Relaxed point defects in Ni5Pt7 (C2/m)

Each is one defect in a periodic cell, named by the atoms that it adds and removes. Nearby atoms may have rearranged, and its site needn't be the most stable one. Unless it was free, the lattice is the bulk crystal's, which may come from another functional.

One interstitial H atom (HNi15Pt21, net moment 20.2 μB), relaxed in r2SCAN with the lattice free:
37
Lattice="-3.8329 0.0063 7.6925 -1.8474 -5.6624 -7.6834 1.8472 -5.6497 7.6741" pbc="T T T"
Ni -1.865 -5.664 -3.886
Ni -1.869 -7.545 -1.953
Ni -1.86 -3.769 -1.954
Pt -3.733 -5.658 -1.935
Pt -1.84 -9.441 -0.014
Ni -5.666 -5.654 0.044
Pt -1.826 -5.645 -0.033
Pt -1.831 -1.866 -0.002
Pt -1.946 -7.544 1.923
Ni -3.802 -5.667 1.935
Pt 0.042 -5.622 1.932
Pt -1.944 -3.763 1.938
Pt 0.091 -9.441 1.976
Pt 0.103 -1.909 2.015
Pt -1.902 -9.422 3.837
Pt -1.951 -5.652 3.824
Ni 0.015 -3.762 3.822
Ni -0.031 -7.615 3.877
Ni -3.809 -7.542 3.871
Ni -3.835 -3.767 3.871
Pt -1.882 -1.888 3.854
Pt -3.91 -9.413 5.698
Pt -1.873 -7.532 5.722
Pt -3.933 -5.648 5.655
Ni -0.01 -5.642 5.702
Pt -1.881 -3.774 5.727
Pt -3.896 -1.864 5.714
Ni -3.843 -7.539 7.633
Pt -1.995 -9.413 7.679
Pt -1.982 -5.655 7.667
Ni -3.831 -3.759 7.664
Pt -1.999 -1.895 7.694
Ni -1.925 -7.586 9.582
Pt -0.106 -5.65 9.639
Ni -1.956 -3.761 9.645
H -2.823 -6.666 10.649
Ni -1.966 -5.577 11.576

One interstitial C atom (CNi30Pt42, net moment 38.4 μB), relaxed in r2SCAN with the lattice free:
73
Lattice="-1.8463 5.644 -7.6821 1.8463 5.644 7.6821 7.6851 0 -15.3974" pbc="T T T"
Ni 5.842 5.634 -23.052
Ni 5.83 5.633 -19.264
Ni 5.795 3.788 -17.335
Pt 3.95 5.64 -17.324
Ni 5.806 7.524 -17.337
Ni 7.668 7.524 -15.461
Pt 5.828 1.88 -15.362
Ni 7.689 3.77 -15.37
Ni 2.005 5.642 -15.371
Pt 5.84 5.629 -15.405
Pt 5.84 9.42 -15.405
Pt 7.743 5.596 -13.461
Pt 5.742 7.524 -13.46
Pt 7.743 9.452 -13.461
Pt 7.784 1.88 -13.356
Pt 5.708 3.753 -13.422
Ni 3.868 5.629 -13.428
Ni 7.676 3.771 -11.582
Ni 2.014 5.612 -11.583
Pt 5.758 5.642 -11.554
Ni 7.63 7.524 -11.57
Pt 5.758 9.406 -11.554
Pt 5.785 1.88 -11.529
Ni 3.825 3.749 -11.536
Ni 3.878 7.524 -11.507
Pt 3.788 1.88 -9.68
Ni 1.987 3.752 -9.688
Pt 3.756 5.618 -9.717
Ni 7.641 5.616 -9.653
Pt 5.799 7.524 -9.657
Pt 3.756 9.43 -9.717
Pt 5.796 3.764 -9.642
Pt 0.136 5.623 -9.634
Ni 2.002 7.524 -9.633
Pt 2.009 1.88 -7.713
Pt 5.676 1.88 -7.685
Ni 3.852 3.762 -7.689
Pt 2.018 5.635 -7.717
Pt 5.677 5.657 -7.692
Ni 3.837 7.524 -7.742
Pt 2.018 9.413 -7.717
Pt 5.677 9.391 -7.692
Pt 1.922 3.773 -5.77
Pt 1.864 7.524 -5.769
Pt 3.969 1.88 -5.683
Ni 5.714 3.775 -5.746
Ni 0.032 5.647 -5.746
Pt 3.911 5.677 -5.716
Pt 7.554 5.651 -5.739
Ni 5.696 7.524 -5.706
Pt 3.911 9.371 -5.716
Ni -0.006 3.769 -3.861
Ni 3.86 3.792 -3.901
Pt 1.9 5.64 -3.868
Ni 5.671 5.655 -3.854
Ni 3.869 7.524 -3.859
Pt 1.9 9.408 -3.868
Pt 2.04 1.88 -3.848
Ni 0.023 7.524 -3.809
Pt 1.983 3.781 -1.952
Pt -0.092 5.646 -2.014
Ni 3.834 5.653 -2.006
Pt 1.986 7.524 -1.99
Pt -0.092 9.403 -2.014
Pt -0.08 1.88 -1.891
Pt 1.83 1.88 0.004
Pt 1.848 5.655 -0.022
Pt 1.848 9.393 -0.022
Ni 1.878 3.757 1.937
Pt 3.768 5.631 1.912
Ni 1.856 7.524 1.895
Ni 1.84 5.635 3.821
C 1.787 7.524 3.754

One interstitial B atom (BNi30Pt42, net moment 39.9 μB), relaxed in r2SCAN with the lattice free:
73
Lattice="-1.8504 5.6586 -7.682 1.8504 5.6586 7.682 7.672 0 -15.39" pbc="T T T"
Ni 5.819 5.664 -22.944
Ni 5.784 5.664 -19.292
Ni 5.747 3.813 -17.335
Pt 3.939 5.664 -17.324
Ni 5.747 7.515 -17.335
Pt 5.811 1.886 -15.381
Ni 7.66 3.79 -15.403
Pt 5.831 5.664 -15.407
Ni 7.66 7.538 -15.403
Pt 5.811 9.442 -15.381
Ni 1.993 5.664 -15.349
Ni 3.844 5.664 -13.459
Pt 7.758 1.91 -13.379
Pt 5.709 3.773 -13.449
Pt 7.723 5.664 -13.446
Pt 5.709 7.555 -13.449
Pt 7.758 9.418 -13.379
Ni 7.662 3.775 -11.592
Ni 1.967 5.664 -11.619
Pt 5.701 5.664 -11.573
Ni 7.662 7.553 -11.592
Pt 5.77 1.897 -11.543
Ni 3.835 3.766 -11.521
Ni 3.835 7.562 -11.521
Pt 5.77 9.43 -11.543
Pt 3.762 1.863 -9.697
Ni 1.975 3.747 -9.664
Pt 5.752 3.781 -9.66
Pt 3.706 5.664 -9.745
Ni 7.564 5.664 -9.704
Pt 5.752 7.547 -9.66
Ni 1.975 7.58 -9.664
Pt 3.762 9.465 -9.697
Pt 0.179 5.664 -9.64
Pt 1.998 1.865 -7.714
Pt 5.658 1.904 -7.697
Ni 3.827 3.774 -7.731
Pt 2.019 5.664 -7.71
Pt 5.672 5.664 -7.713
Ni 3.827 7.553 -7.731
Pt 5.658 9.424 -7.697
Pt 1.998 9.462 -7.714
Pt 1.899 3.778 -5.778
Ni 0.026 5.664 -5.763
Pt 1.899 7.549 -5.778
Pt 3.929 1.912 -5.701
Ni 5.695 3.779 -5.732
Pt 3.911 5.664 -5.729
Pt 7.524 5.664 -5.734
Ni 5.695 7.549 -5.732
Pt 3.929 9.416 -5.701
Pt 1.941 1.903 -3.872
Ni 0.026 3.809 -3.873
Ni 3.864 3.788 -3.882
Pt 1.904 5.664 -3.886
Ni 5.653 5.664 -3.859
Ni 0.026 7.518 -3.873
Ni 3.864 7.54 -3.882
Pt 1.941 9.425 -3.872
Pt -0.108 5.664 -2.052
Pt -0.089 2.048 -2.005
Pt 1.98 3.796 -1.989
Ni 3.828 5.664 -2.026
Pt 1.98 7.532 -1.989
Pt -0.089 9.279 -2.005
Pt 1.838 1.927 0.009
Pt 1.834 5.664 -0.026
Pt 1.838 9.401 0.009
Ni 1.863 3.779 1.946
Pt 3.714 5.664 1.939
Ni 1.863 7.549 1.946
Ni 1.836 5.664 3.777
B 1.823 5.664 5.823

One interstitial He atom (HeNi30Pt42, net moment 41.9 μB), relaxed in r2SCAN with the lattice free:
73
Lattice="-1.8331 5.6572 -7.6915 1.8331 5.6572 7.6915 7.6969 0 -15.4319" pbc="T T T"
Ni 5.877 5.635 -19.305
Ni 5.84 3.764 -17.443
Pt 4.012 5.638 -17.413
Ni 5.828 7.536 -17.402
Pt 5.87 1.884 -15.458
Pt 5.87 5.644 -15.458
Ni 7.681 7.537 -15.461
Pt 5.854 9.421 -15.472
Pt 5.8 3.764 -13.516
Ni 3.875 5.659 -13.47
Pt 5.737 7.535 -13.507
Pt 7.735 9.421 -13.452
Pt 7.791 1.849 -13.434
Pt 7.791 5.679 -13.434
Ni 4.04 3.764 -11.791
Pt 5.793 1.87 -11.593
Ni 7.668 3.764 -11.625
Pt 5.793 5.658 -11.593
Ni 1.991 5.832 -11.613
Ni 3.861 7.547 -11.562
Ni 7.71 7.55 -11.614
Pt 5.712 9.421 -11.614
He 2.561 3.764 -10.922
Pt 3.756 9.421 -9.76
Pt 3.767 1.802 -9.69
Pt 5.745 3.764 -9.683
Pt 0.13 5.649 -9.666
Ni 7.661 5.649 -9.711
Pt 3.767 5.727 -9.69
Pt 5.845 7.547 -9.721
Ni 1.966 7.557 -9.684
Ni 1.864 3.764 -9.341
Ni 9.515 5.648 -7.77
Pt 2.011 9.421 -7.755
Pt 5.71 9.421 -7.753
Pt 1.996 1.848 -7.685
Pt 5.679 1.854 -7.743
Ni 3.86 3.764 -7.693
Pt 1.996 5.68 -7.685
Pt 5.679 5.674 -7.743
Ni 3.852 7.55 -7.74
Ni 3.852 11.293 -7.74
Pt 1.861 3.764 -5.75
Ni 5.722 3.764 -5.814
Pt 7.57 5.651 -5.815
Pt 1.891 7.548 -5.76
Ni 5.708 7.526 -5.778
Pt 3.903 9.421 -5.8
Pt 3.933 1.903 -5.742
Ni 0.011 5.644 -5.719
Pt 3.933 5.625 -5.742
Pt 1.909 1.882 -3.874
Ni -0.025 3.764 -3.86
Ni 3.812 3.764 -3.907
Pt 1.909 5.646 -3.874
Ni 5.694 5.638 -3.871
Ni 3.824 7.353 -3.922
Pt 1.851 9.421 -3.882
Ni 0.003 7.525 -3.82
Pt -0.072 1.899 -2.01
Pt 1.947 3.764 -1.961
Pt -0.072 5.629 -2.01
Ni 3.799 5.628 -1.992
Pt 1.963 7.536 -1.975
Pt -0.102 9.421 -2.032
Pt 1.82 1.868 -0.006
Ni 0.021 3.764 0.017
Pt 1.82 5.66 -0.006
Pt 1.803 9.421 0.014
Ni 1.85 3.764 1.915
Pt 3.724 5.637 1.932
Ni 1.844 7.541 1.973
Ni 1.836 5.66 3.872

One interstitial P atom (Ni30PPt42, net moment 38.3 μB), relaxed in r2SCAN with the lattice free:
73
Lattice="-1.8123 5.6568 -7.706 1.8123 5.6568 7.706 7.7741 0 -15.5001" pbc="T T T"
Ni 5.957 5.65 -23.169
Ni 5.933 5.658 -19.37
Ni 5.873 3.794 -17.398
Pt 4.059 5.662 -17.409
Ni 5.914 7.541 -17.42
Ni 7.746 7.541 -15.591
Pt 5.898 1.884 -15.456
Ni 7.769 3.775 -15.463
Pt 5.96 5.646 -15.473
Pt 5.96 9.437 -15.473
Ni 2.094 5.65 -15.44
Pt 7.879 1.884 -13.47
Pt 5.841 3.78 -13.51
Ni 3.942 5.634 -13.514
Pt 7.869 5.747 -13.474
Pt 5.749 7.541 -13.511
Pt 7.869 9.335 -13.474
Ni 7.746 3.768 -11.664
Pt 5.906 1.884 -11.617
Ni 3.901 3.739 -11.592
Ni 2.074 5.628 -11.65
Pt 5.742 5.628 -11.603
Pt 5.742 9.455 -11.603
Ni 3.895 7.541 -11.542
Ni 7.409 7.541 -11.461
Pt 3.879 1.884 -9.774
Pt 3.786 5.598 -9.754
Pt 3.786 9.485 -9.754
Ni 2.037 3.749 -9.72
Pt 5.871 3.764 -9.703
Ni 7.685 5.632 -9.692
Pt 0.18 5.664 -9.698
Ni 2.062 7.541 -9.656
Pt 5.726 7.541 -9.64
Pt 2.129 1.884 -7.802
Pt 5.729 1.884 -7.751
Pt 2.057 5.666 -7.756
Pt 2.057 9.416 -7.756
Ni 3.906 3.776 -7.735
Pt 5.732 5.647 -7.731
Ni 3.872 7.541 -7.745
Pt 5.732 9.436 -7.731
Pt 1.953 3.797 -5.814
Ni 5.754 3.791 -5.808
Pt 7.653 5.646 -5.804
Ni 0.053 5.655 -5.777
Pt 1.914 7.541 -5.798
Ni 5.762 7.541 -5.756
Pt 4.008 1.884 -5.749
Pt 3.965 5.687 -5.749
Pt 3.965 9.395 -5.749
Pt 2.085 1.884 -3.899
Ni 3.887 3.797 -3.944
Ni 0.076 3.968 -3.852
Pt 1.979 5.679 -3.88
Ni 5.714 5.686 -3.886
Ni 3.909 7.541 -3.895
Pt 1.979 9.403 -3.88
Ni 0.056 7.541 -3.836
Pt 1.992 3.761 -1.992
Pt -0.079 5.68 -1.997
Ni 3.849 5.677 -2.014
Pt 2 7.541 -1.985
Pt -0.079 9.402 -1.997
Pt -0.102 1.884 -1.935
Pt 1.857 5.595 -0.073
Pt 1.857 9.487 -0.073
Pt 1.811 1.884 -0.004
Ni 1.965 7.541 1.465
Ni 1.865 3.771 1.929
Pt 3.765 5.628 1.892
P 1.588 7.541 3.462
Ni 1.888 5.458 3.854

One interstitial F atom (FNi30Pt42, net moment 42.4 μB), relaxed in r2SCAN with the lattice free:
73
Lattice="-1.8623 5.6664 -7.6915 1.8543 5.6682 7.6947 7.6964 -0.0095 -15.4102" pbc="T T T"
Ni 5.87 5.667 -19.238
Pt 3.992 5.645 -17.362
Ni 5.802 7.55 -17.378
Ni 5.843 3.771 -17.347
Pt 5.821 1.898 -15.415
Ni 7.694 3.748 -15.393
Ni 2.015 5.656 -15.41
Pt 5.857 5.651 -15.39
Ni 7.683 7.55 -15.408
Pt 7.632 9.712 -13.613
Ni 3.858 5.654 -13.454
Pt 5.798 7.551 -13.453
Pt 7.775 1.853 -13.396
Pt 5.703 3.747 -13.445
Pt 7.795 5.59 -13.393
Ni 7.671 3.751 -11.577
Ni 2.01 5.638 -11.583
Pt 5.67 5.611 -11.568
Pt 5.783 9.439 -11.572
Pt 5.785 1.882 -11.549
Ni 3.8 3.742 -11.539
Ni 3.867 7.548 -11.529
Ni 7.517 7.251 -11.367
Pt 3.81 1.863 -9.691
Ni 1.985 3.754 -9.681
Pt 5.795 3.766 -9.654
Pt 3.732 5.613 -9.691
Pt 3.757 9.462 -9.737
Pt 0.107 5.648 -9.646
Ni 7.663 5.606 -9.617
Ni 1.993 7.535 -9.636
Pt 5.72 7.545 -9.641
Pt 7.661 3.784 -7.77
Ni 9.528 5.707 -7.787
Pt 2.05 1.889 -7.724
Pt 5.705 1.862 -7.694
Ni 3.86 3.763 -7.673
Pt 1.998 5.631 -7.687
Pt 5.651 5.67 -7.709
Ni 3.822 7.542 -7.717
Pt 2.037 9.429 -7.723
Pt 5.686 9.437 -7.708
Ni 5.732 3.767 -5.753
Pt 7.467 5.709 -5.757
Pt 1.884 7.553 -5.756
Pt 3.968 1.885 -5.699
Pt 1.901 3.773 -5.713
Ni 0.03 5.697 -5.703
Pt 3.94 5.69 -5.689
Ni 5.687 7.564 -5.711
Pt 3.922 9.42 -5.721
Ni 3.854 3.766 -3.9
Pt 1.912 9.428 -3.85
Pt 2.022 1.853 -3.833
Ni 0.159 4.047 -3.753
Pt 2.01 5.706 -3.821
Ni 5.692 5.666 -3.823
Ni 0.007 7.539 -3.827
Ni 3.897 7.576 -3.848
Ni 3.856 5.666 -1.953
Pt -0.087 9.402 -2.021
Pt -0.065 1.869 -1.942
Pt 1.993 3.752 -1.946
Pt -0.056 5.733 -1.929
Pt 2.001 7.562 -1.941
Pt 1.857 1.873 0.018
Pt 1.865 5.605 -0.013
Pt 1.857 9.425 0.016
Ni 2.041 7.413 1.722
Ni 1.894 3.748 1.946
Pt 3.812 5.627 1.933
F 1.077 8.294 3.105
Ni 1.896 5.611 3.88

One interstitial O atom (Ni30OPt42, net moment 41.9 μB), relaxed in r2SCAN with the lattice free:
73
Lattice="-1.867 5.6577 -7.6818 1.8559 5.6625 7.688 7.6815 -0.0158 -15.3872" pbc="T T T"
Ni 5.808 5.641 -19.272
Ni 5.806 3.775 -17.381
Pt 3.935 5.662 -17.352
Ni 5.802 7.516 -17.344
Pt 5.81 5.69 -15.47
Pt 5.852 1.875 -15.407
Ni 2.003 5.661 -15.367
Pt 7.619 5.822 -13.57
Pt 5.756 3.764 -13.478
Ni 3.868 5.668 -13.473
Pt 5.657 7.591 -13.474
Pt 7.792 1.823 -13.4
Pt 7.77 9.409 -13.399
Pt 5.712 1.856 -11.574
Ni 1.992 5.662 -11.607
Pt 5.739 5.669 -11.59
Ni 7.719 7.565 -11.553
Pt 5.773 9.436 -11.56
Ni 7.567 3.567 -11.451
Ni 3.861 3.763 -11.537
Ni 3.849 7.56 -11.526
Pt 3.754 5.68 -9.751
Pt 3.755 1.867 -9.691
Ni 1.992 3.769 -9.659
Pt 5.758 3.78 -9.668
Ni 7.699 5.668 -9.672
Pt 5.836 7.538 -9.685
Ni 1.994 7.562 -9.652
Pt 3.789 9.439 -9.711
Pt 0.139 5.656 -9.641
Pt 2.006 1.871 -7.706
Pt 5.67 1.91 -7.723
Ni 3.836 3.775 -7.738
Pt 7.695 3.798 -7.741
Ni -1.846 5.659 -7.688
Pt 2.035 5.656 -7.738
Pt 5.694 5.665 -7.728
Ni 3.864 7.55 -7.742
Pt 5.692 9.419 -7.722
Pt 2.036 9.455 -7.728
Pt 1.886 3.777 -5.773
Ni 5.711 3.793 -5.756
Ni 0.04 5.648 -5.765
Pt 3.921 5.642 -5.752
Pt 7.559 5.65 -5.763
Pt 1.958 7.527 -5.78
Ni 5.715 7.54 -5.76
Pt 3.955 1.93 -5.701
Pt 3.968 9.431 -5.714
Ni 3.891 3.795 -3.885
Pt 1.924 5.655 -3.876
Ni 5.665 5.651 -3.874
Ni 3.887 7.527 -3.9
Pt 2.013 9.42 -3.85
Pt 2.01 1.929 -3.843
Ni 0.015 3.768 -3.849
Ni 0.045 7.525 -3.843
Pt -0.077 5.642 -2.053
Pt -0.04 1.948 -1.966
Pt 1.995 3.795 -1.957
Ni 3.858 5.656 -2.025
Pt 1.981 7.537 -1.984
Pt -0.058 9.426 -1.98
Ni -0.006 7.589 -0.074
Pt 1.877 1.864 -0.025
Ni -0.004 3.784 -0.046
Pt 1.863 5.665 -0.01
Pt 1.855 9.426 -0.01
Ni 2.036 3.662 1.782
Pt 3.783 5.677 1.948
Ni 1.895 7.579 1.963
O 1.043 4.637 2.984
Ni 2.01 5.853 3.929

One interstitial N atom (NNi30Pt42, net moment 38.2 μB), relaxed in r2SCAN with the lattice free:
73
Lattice="-1.8569 5.6515 -7.6745 1.851 5.6584 7.681 7.6844 -0.0127 -15.381" pbc="T T T"
Ni 5.851 5.645 -19.204
Ni 5.8 3.764 -17.355
Pt 3.967 5.642 -17.335
Ni 5.813 7.498 -17.32
Pt 5.845 1.87 -15.397
Pt 5.816 5.657 -15.394
Ni 7.667 7.558 -15.409
Pt 5.819 9.414 -15.382
Pt 7.66 5.783 -13.474
Pt 7.754 1.826 -13.44
Pt 5.723 3.746 -13.435
Ni 3.854 5.645 -13.413
Pt 5.663 7.562 -13.418
Pt 7.75 9.44 -13.382
Ni 2.016 5.649 -11.563
Pt 5.717 1.852 -11.546
Ni 7.607 3.624 -11.463
Ni 3.848 3.76 -11.506
Pt 5.748 5.651 -11.532
Ni 3.803 7.542 -11.523
Ni 7.662 7.58 -11.545
Pt 5.742 9.423 -11.538
Pt 3.738 1.849 -9.707
Pt 3.762 5.685 -9.687
Ni 1.989 7.544 -9.663
Pt 3.783 9.417 -9.67
Pt 5.759 3.75 -9.645
Ni 1.992 3.766 -9.641
Pt 0.146 5.651 -9.637
Ni 7.661 5.663 -9.628
Pt 5.812 7.529 -9.633
Pt 2.012 1.883 -7.701
Pt 5.67 1.877 -7.7
Ni 3.83 3.759 -7.701
Pt 5.669 5.631 -7.692
Pt 2.01 5.65 -7.701
Ni 3.854 7.529 -7.677
Pt 2.018 9.4 -7.698
Pt 5.68 9.421 -7.688
Pt 7.541 5.648 -5.757
Pt 3.909 1.897 -5.712
Pt 1.855 3.773 -5.743
Ni 5.682 3.768 -5.713
Ni 0.008 5.645 -5.694
Pt 3.911 5.612 -5.703
Pt 1.925 7.501 -5.735
Ni 5.701 7.515 -5.744
Pt 3.948 9.421 -5.691
Ni 3.84 7.518 -3.888
Pt 1.942 1.9 -3.848
Ni -0.015 3.782 -3.826
Ni 3.87 3.769 -3.847
Ni 5.658 5.632 -3.836
Pt 1.912 5.658 -3.836
Ni -0.004 7.48 -3.837
Pt 1.99 9.406 -3.828
Pt -0.081 1.935 -2.012
Pt 2.004 3.769 -1.962
Pt -0.058 5.622 -1.955
Ni 3.826 5.649 -1.973
Pt -0.08 9.417 -1.958
Pt 1.95 7.539 -1.937
Pt 1.861 1.863 -0.029
Ni -0.003 3.767 -0.036
Pt 1.865 5.648 0.006
Ni 5.695 5.647 -0.027
Pt 1.833 9.439 0.003
Ni 1.973 3.661 1.854
Pt 3.775 5.653 1.933
Ni 1.892 7.58 1.934
N 1.042 4.595 2.986
Ni 1.948 5.743 3.909
Ni 1.852 5.663 7.658

One interstitial Cl atom (ClNi30Pt42, net moment 41.3 μB), relaxed in r2SCAN with the lattice free:
73
Lattice="-1.8513 5.6798 -7.7022 1.8631 5.6861 7.704 7.7422 0.0054 -15.4423" pbc="T T T"
Ni 5.859 5.665 -19.31
Ni 5.852 3.813 -17.445
Pt 3.967 5.676 -17.394
Ni 5.85 7.502 -17.314
Pt 5.844 5.688 -15.502
Ni 7.725 7.628 -15.515
Pt 5.891 1.895 -15.429
Ni 7.732 3.809 -15.436
Ni 2.029 5.683 -15.41
Pt 7.652 5.927 -13.628
Pt 7.833 1.799 -13.465
Pt 5.791 3.775 -13.474
Ni 3.902 5.69 -13.502
Pt 5.654 7.632 -13.497
Pt 7.799 9.473 -13.466
Pt 5.628 1.819 -11.604
Ni 2.037 5.684 -11.632
Pt 5.763 5.694 -11.604
Pt 5.816 9.478 -11.594
Ni 3.877 3.791 -11.544
Ni 3.867 7.588 -11.544
Ni 7.748 7.651 -11.55
Ni 7.477 3.349 -11.39
Pt 3.786 5.721 -9.752
Pt 3.738 1.853 -9.708
Pt 5.731 3.783 -9.668
Pt 0.146 5.672 -9.691
Pt 5.9 7.575 -9.709
Pt 3.851 9.456 -9.717
Ni 2.015 3.789 -9.65
Ni 7.72 5.714 -9.627
Ni 2.039 7.595 -9.647
Pt 7.697 3.812 -7.758
Pt 2.011 1.885 -7.708
Pt 5.684 1.901 -7.745
Ni 3.846 3.786 -7.73
Pt 2.049 5.668 -7.748
Pt 5.713 5.692 -7.741
Ni 9.597 5.684 -7.749
Pt 0.038 7.509 -7.745
Ni 3.907 7.576 -7.746
Pt 2.096 9.485 -7.744
Pt 5.745 9.459 -7.729
Pt 1.869 3.795 -5.768
Ni 0.047 5.651 -5.764
Pt 3.943 5.657 -5.76
Pt 7.592 5.669 -5.784
Pt 1.989 7.542 -5.781
Ni 5.733 7.568 -5.8
Pt 3.975 1.946 -5.725
Ni 5.722 3.814 -5.749
Pt 4.003 9.488 -5.737
Ni -0.004 3.762 -3.875
Ni 3.948 3.846 -3.874
Ni 5.673 5.643 -3.87
Pt 1.946 5.677 -3.868
Ni 0.05 7.475 -3.85
Ni 3.901 7.549 -3.924
Pt 2.118 2.001 -3.823
Pt 2.111 9.436 -3.843
Pt -0.073 5.636 -2.031
Ni 3.868 5.672 -1.991
Pt 1.984 7.56 -1.972
Pt -0.047 2.032 -1.905
Pt 2.047 3.826 -1.939
Pt -0.053 9.432 -1.936
Pt 1.875 5.689 0.006
Pt 1.855 9.478 -0.009
Ni 2.083 3.628 1.654
Ni 1.879 7.647 1.923
Pt 3.809 5.713 1.972
Cl 1.103 4.576 3.216
Ni 2.107 6.202 3.896
